Relaxed structures from a DFT study of an ordered monolayer of the carboxylic acid C19H38O2 (R-COOH → RCOO* + H*, R = octadecyl, H* on a surface anion) on bare α-Al2O3(0001)

They can include metastable forms, forms that only their symmetry keeps from distorting, and reference structures, such as a clean host or a free molecule. Many lattices were held, and may come from another functional. Learned potentials proposed many of the starting structures, and made any amorphous part.

A slab (16 Al, 19 C, 38 H and 26 O atoms), relaxed in rev-vdW-DF2 with the first 10 atoms held:
99
Lattice="2.6948 7.7793 0 -4.4914 1.5559 0 0 0 54" pbc="T T F"
Al -4.49 1.556 1
Al -0.897 4.668 1
O -1.574 0.59 1.137
O -3.192 2.625 1.137
O -0.621 3.009 1.137
O -2.472 5.258 1.137
O 0.401 5.737 1.137
O -1.519 7.677 1.137
Al -3.592 4.149 2.002
Al 0.001 7.261 2.002
Al -1.797 2.07 2.303
Al -2.691 6.746 2.301
O -0.202 1.622 3.292
O -2.174 3.668 3.317
O 0.622 4.04 3.305
O -1.124 6.282 3.3
O 1.391 6.778 3.292
O -0.295 8.728 3.306
Al -0.882 4.673 4.211
Al 2.672 7.78 4.211
Al -3.578 4.138 4.573
Al 0 7.276 4.649
O -1.372 0.489 5.461
O 0.167 5.623 5.497
O -1.531 7.876 5.491
O -3.351 2.578 5.579
O -0.55 3.179 5.562
O -2.301 5.136 5.566
Al 1.744 5.248 6.449
Al -1.785 1.987 6.577
Al -0.843 4.655 6.851
Al -1.802 9.247 6.851
Al -3.572 4.075 7.382
O 1.456 6.647 7.584
O -2.948 1.053 7.655
O -0.387 1.46 7.694
O -1.97 3.543 7.688
O 0.715 4.214 7.655
O -1.195 6.199 7.835
H -1.879 6.132 8.544
Al 0.146 7.383 8.584
O -1.392 7.677 9.825
H -2.966 2.252 9.854
O 1.299 7.458 10.066
C -1.924 8.793 10.152
H -0.321 2.362 10.296
C -3.701 2.087 10.667
H -2.406 4.463 10.831
C 0.211 1.865 11.128
H -3.106 1.623 11.476
H 0.528 4.744 11.482
C -3.135 4.294 11.651
H -0.537 1.702 11.925
H -1.523 6.442 12.116
C 0.968 4.086 12.257
H -2.579 3.716 12.417
H 1.478 6.815 12.797
C -2.305 6.321 12.889
H 0.181 3.939 13.024
H -0.532 8.357 13.343
C 1.917 6.121 13.541
H -1.873 5.64 13.649
H -0.166 1.016 14.037
C -1.304 8.288 14.135
H 1.151 6.009 14.335
H -2.168 2.572 14.44
C -4.193 1.884 14.771
H -0.884 7.595 14.889
H 0.961 3.007 15.195
C -2.887 2.496 15.281
H -0.425 0.25 15.607
H -1.041 4.575 15.574
C -3.059 3.872 15.922
H -2.42 1.808 16.011
C -1.747 4.476 16.423
H -2.406 6.537 16.393
H 0.091 6.56 16.748
H 0.719 2.239 16.767
H -1.266 3.772 17.13
C -1.92 5.835 17.099
C -0.61 6.444 17.6
H -1.309 8.491 17.594
H -1.498 0.77 17.921
H -2.624 5.732 17.948
H -0.119 5.739 18.298
C -0.8 7.795 18.289
H -2.921 2.689 18.747
C 0.502 8.431 18.776
H -0.426 2.799 19.067
H -1.489 7.671 19.148
C -2.402 2.008 19.45
H 1.008 7.743 19.481
C -1.109 2.67 19.928
H -1.863 4.719 19.922
H -3.088 1.886 20.31
H -0.587 1.991 20.627
C -1.347 4.021 20.603
H -0.401 4.493 20.914
H -1.978 3.909 21.5

A slab (16 Al, 19 C, 38 H and 26 O atoms), relaxed in rev-vdW-DF2 with the first 10 atoms held:
99
Lattice="2.6948 7.7793 0 -4.4914 1.5559 0 0 0 54" pbc="T T F"
Al -4.49 1.556 1
Al -0.897 4.668 1
O -1.574 0.59 1.137
O -3.192 2.625 1.137
O -0.621 3.009 1.137
O -2.472 5.258 1.137
O 0.401 5.737 1.137
O -1.519 7.677 1.137
Al -3.592 4.149 2.002
Al 0.001 7.261 2.002
Al -1.796 2.074 2.3
Al 1.797 5.187 2.302
O -0.213 1.62 3.3
O -2.188 3.668 3.304
O 0.615 4.043 3.293
O -1.118 6.292 3.303
O 1.399 6.781 3.3
O -0.285 8.715 3.299
Al -0.888 4.674 4.197
Al 2.694 7.776 4.185
Al -3.583 4.151 4.614
Al -0.009 7.254 4.644
O -1.409 0.498 5.502
O -3.378 2.517 5.524
O -0.605 3.216 5.51
O -2.302 5.148 5.518
O 0.221 5.621 5.497
O -1.518 7.906 5.526
Al -1.777 2.089 6.449
Al 1.795 5.201 6.539
Al -0.905 4.691 6.798
Al 2.636 7.763 6.775
O -2.978 1.103 7.74
O -0.411 1.513 7.674
O -2.037 3.532 7.664
O 0.603 4.267 7.709
O -1.297 6.207 7.658
O 1.54 6.681 7.682
Al 0.883 2.604 7.879
Al -0.002 7.146 8.3
H -2.944 1.596 8.653
O -0.168 7.395 10.07
O -3.227 1.836 10.191
C -0.663 8.461 10.66
H 1.951 6.679 11.484
H -0.88 6.15 11.892
C -1.507 8.211 11.889
H 1.179 4.649 12.435
C -1.276 6.88 12.616
H -1.429 9.087 12.553
H -1.849 4.262 13.17
C -2.551 6.305 13.234
H -0.497 7.004 13.392
H 0.171 2.612 13.512
C -2.34 4.942 13.892
H 1.514 5.457 13.971
H -2.909 2.262 14.392
C 0.85 2.746 14.377
H -0.929 0.626 14.653
H -1.636 5.044 14.742
C -3.442 2.955 15.073
H 0.33 3.438 15.067
C -0.263 0.761 15.529
H -1.374 8.042 15.559
H -2.774 3.087 15.947
H 0.598 6.487 15.86
H -0.795 1.462 16.202
C -1.883 8.754 16.238
H -2.539 6.085 16.703
C 1.29 6.591 16.72
H -0.55 4.513 17.017
H -1.201 8.882 17.102
C 1.456 5.232 17.4
H 0.796 7.294 17.417
H 0.804 2.566 17.875
C 0.137 4.625 17.88
H -1.692 2.529 18.193
H -2.346 6.893 18.262
C 0.306 3.271 18.569
H -0.362 5.33 18.571
H -0.304 0.614 19.08
C -1.008 2.659 19.055
H 0.998 3.383 19.427
H -0.121 8.34 19.376
H -1.516 3.368 19.738
C -0.823 1.316 19.761
H 1.287 6.422 20.225
C 0.565 8.461 20.238
H -1.212 6.323 20.516
H -0.145 1.45 20.627
H -2.643 1.374 20.934
C 0.763 7.107 20.919
H 0.199 4.398 21.403
C -0.539 6.454 21.385
H 1.439 7.231 21.788
C -0.32 5.105 22.072
H -1.066 7.14 22.073
H -1.274 4.644 22.374
H 0.3 5.218 22.977
